Relaxed structures: LiZn2GaS4

In LiZn2GaS4, one Zn atom in 8 was replaced by Al or Cd. All runs used one cell of 32 atoms, in which the atoms and the lattice relaxed.

LiZn2GaS4 (I-42m), relaxed in r2SCAN+rVV10+SOC:
{"group": "I-42m", "cell": {"a": 5.433, "c": 10.534}, "sites": [["Ga", "2b", 0, 0, 0.5], ["Li", "2a", 0, 0, 0], ["S", "8i", 0.242, 0.242, 0.3752], ["Zn", "4d", 0, 0.5, 0.25]]}

Al substituting for Zn in LiZn2GaS4 (I-42m), 1 in 8, relaxed in r2SCAN:
{"group": "I-4", "cell": {"a": 7.738, "c": 21.315}, "sites": [["Al", "2d", 0, 0.5, 0.75], ["Ga", "8g", 0.2469, 0.247, 0.1236], ["Li", "8g", 0.249, 0.7503, 0.1253], ["S", "8g", 0.0055, 0.7491, 0.9381], ["S", "8g", 0.0079, 0.7519, 0.4368], ["S", "8g", 0.0088, 0.2504, 0.1876], ["S", "8g", 0.0097, 0.2558, 0.6898], ["Zn", "2a", 0, 0, 0], ["Zn", "2b", 0, 0, 0.5], ["Zn", "2c", 0, 0.5, 0.25], ["Zn", "4e", 0, 0, 0.2479], ["Zn", "4f", 0, 0.5, 0.0013]]}

Al substituting for Zn in LiZn2GaS4 (I-42m), 1 in 8, relaxed in PBEsol:
{"group": "I-4", "cell": {"a": 7.705, "c": 21.186}, "sites": [["Al", "2d", 0, 0.5, 0.75], ["Ga", "8g", 0.2465, 0.2469, 0.1235], ["Li", "8g", 0.2494, 0.7501, 0.1253], ["S", "8g", 0.0047, 0.7489, 0.9384], ["S", "8g", 0.0073, 0.7518, 0.437], ["S", "8g", 0.0076, 0.2505, 0.1877], ["S", "8g", 0.0095, 0.254, 0.6895], ["Zn", "2a", 0, 0, 0], ["Zn", "2b", 0, 0, 0.5], ["Zn", "2c", 0, 0.5, 0.25], ["Zn", "4e", 0, 0, 0.248], ["Zn", "4f", 0, 0.5, 0.0014]]}

Al substituting for Zn in LiZn2GaS4 (I-42m), 1 in 8, relaxed in r2SCAN+rVV10+SOC:
{"group": "I-4", "cell": {"a": 7.69, "c": 21.218}, "sites": [["Al", "2d", 0, 0.5, 0.75], ["Ga", "8g", 0.247, 0.2474, 0.1235], ["Li", "8g", 0.2492, 0.7504, 0.1253], ["S", "8g", 0.0043, 0.7492, 0.9379], ["S", "8g", 0.0063, 0.7517, 0.4367], ["S", "8g", 0.0074, 0.2505, 0.1874], ["S", "8g", 0.0083, 0.2552, 0.6895], ["Zn", "2a", 0, 0, 0], ["Zn", "2b", 0, 0, 0.5], ["Zn", "2c", 0, 0.5, 0.25], ["Zn", "4e", 0, 0, 0.2477], ["Zn", "4f", 0, 0.5, 0.0012]]}

Cd substituting for Zn in LiZn2GaS4 (I-42m), 1 in 8, relaxed in r2SCAN:
{"group": "I-4", "cell": {"a": 7.773, "c": 21.223}, "sites": [["Cd", "2d", 0, 0.5, 0.75], ["Ga", "8g", 0.2454, 0.7469, 0.3764], ["Li", "8g", 0.2454, 0.7482, 0.1234], ["S", "8g", 0.0084, 0.7464, 0.4399], ["S", "8g", 0.0084, 0.2359, 0.6823], ["S", "8g", 0.0105, 0.2502, 0.1879], ["S", "8g", 0.011, 0.7522, 0.9368], ["Zn", "2a", 0, 0, 0], ["Zn", "2b", 0, 0, 0.5], ["Zn", "2c", 0, 0.5, 0.25], ["Zn", "4e", 0, 0, 0.2502], ["Zn", "4f", 0, 0.5, 0.5029]]}

Cd substituting for Zn in LiZn2GaS4 (I-42m), 1 in 8, relaxed in PBEsol:
{"group": "I-4", "cell": {"a": 7.726, "c": 21.121}, "sites": [["Cd", "2d", 0, 0.5, 0.75], ["Ga", "8g", 0.2455, 0.747, 0.3764], ["Li", "8g", 0.2451, 0.7484, 0.1234], ["S", "8g", 0.0067, 0.2361, 0.6825], ["S", "8g", 0.0069, 0.7466, 0.4399], ["S", "8g", 0.0091, 0.2501, 0.1881], ["S", "8g", 0.0096, 0.7522, 0.9369], ["Zn", "2a", 0, 0, 0], ["Zn", "2b", 0, 0, 0.5], ["Zn", "2c", 0, 0.5, 0.25], ["Zn", "4e", 0, 0, 0.2501], ["Zn", "4f", 0, 0.5, 0.5028]]}

Cd substituting for Zn in LiZn2GaS4 (I-42m), 1 in 8, relaxed in r2SCAN+rVV10+SOC:
{"group": "I-4", "cell": {"a": 7.738, "c": 21.139}, "sites": [["Cd", "2d", 0, 0.5, 0.75], ["Ga", "8g", 0.2453, 0.7468, 0.3764], ["Li", "8g", 0.2452, 0.7482, 0.1234], ["S", "8g", 0.0074, 0.2358, 0.6821], ["S", "8g", 0.0074, 0.7463, 0.4398], ["S", "8g", 0.0095, 0.2502, 0.1878], ["S", "8g", 0.0101, 0.7523, 0.9366], ["Zn", "2a", 0, 0, 0], ["Zn", "2b", 0, 0, 0.5], ["Zn", "2c", 0, 0.5, 0.25], ["Zn", "4e", 0, 0, 0.2501], ["Zn", "4f", 0, 0.5, 0.503]]}
